Relaxed surfaces of SiAsBe4 (Cmmm)

Miller indices refer to the conventional cell with roughly a = 6.9 Å, b = 7.0 Å, c = 3.6 Å. A slab's termination, or an adsorbate's site, needn't be the most stable one. Unless it was free, the lattice is the bulk crystal's, which may come from another functional.

A (100) slab (5 As, 20 Be and 5 Si atoms), relaxed in r2SCAN with the first 13 atoms held:
30
Lattice="3.6499 0 0 0 7.1411 0 0 0 29.7167" pbc="T T F"
Be 1.825 0 11.36
Si 0 0 12.557
Be 0 2.16 12.557
As 1.825 3.571 12.557
Be 0 4.981 12.557
Be 1.825 0 13.753
Be 1.825 3.571 14.767
As 1.825 0 15.963
Be 0 1.411 15.963
Si 0 3.571 15.963
Be 0 5.731 15.963
Be 1.825 3.571 17.16
Be 1.825 0 18.174
Be 1.825 0 7.15
Be 1.825 3.571 7.928
Be 0 1.198 8.109
Be 0 5.943 8.109
Si 0 3.571 8.979
As 1.825 0 9.262
Be 1.825 3.571 10.237
As 1.825 3.571 19.227
Si 0 0 19.503
Be 0 2.449 20.294
Be 0 4.692 20.294
Be 1.825 0 20.784
Be 1.825 3.571 21.373
Be 0 1.219 22.179
Be 0 5.922 22.179
Si 0 3.571 22.516
As 1.825 0 23.002

A (010) slab (4 As, 16 Be and 4 Si atoms), relaxed in r2SCAN with the first 7 atoms held:
24
Lattice="3.6499 0 0 0 6.8133 0 0 0 26.7516" pbc="T T F"
Be 0 0 11.26
As 1.825 0 12.671
Be 1.825 2.21 12.671
Si 0 3.407 12.671
Be 1.825 4.603 12.671
Be 0 0 14.081
Be 0 3.407 14.83
Be 0 0 7.105
Be 0 3.407 7.812
Be 1.825 1.062 8.039
Be 1.825 5.751 8.039
As 1.825 3.407 8.998
Si 0 0 9.181
Be 0 3.407 10.408
Si 0 0 16.152
As 1.825 3.407 16.225
Be 1.825 1.122 17.135
Be 1.825 5.692 17.135
Be 0 3.407 17.72
Be 0 0 18.249
Be 1.825 2.276 19.403
Be 1.825 4.537 19.403
As 1.825 0 19.461
Si 0 3.407 19.923
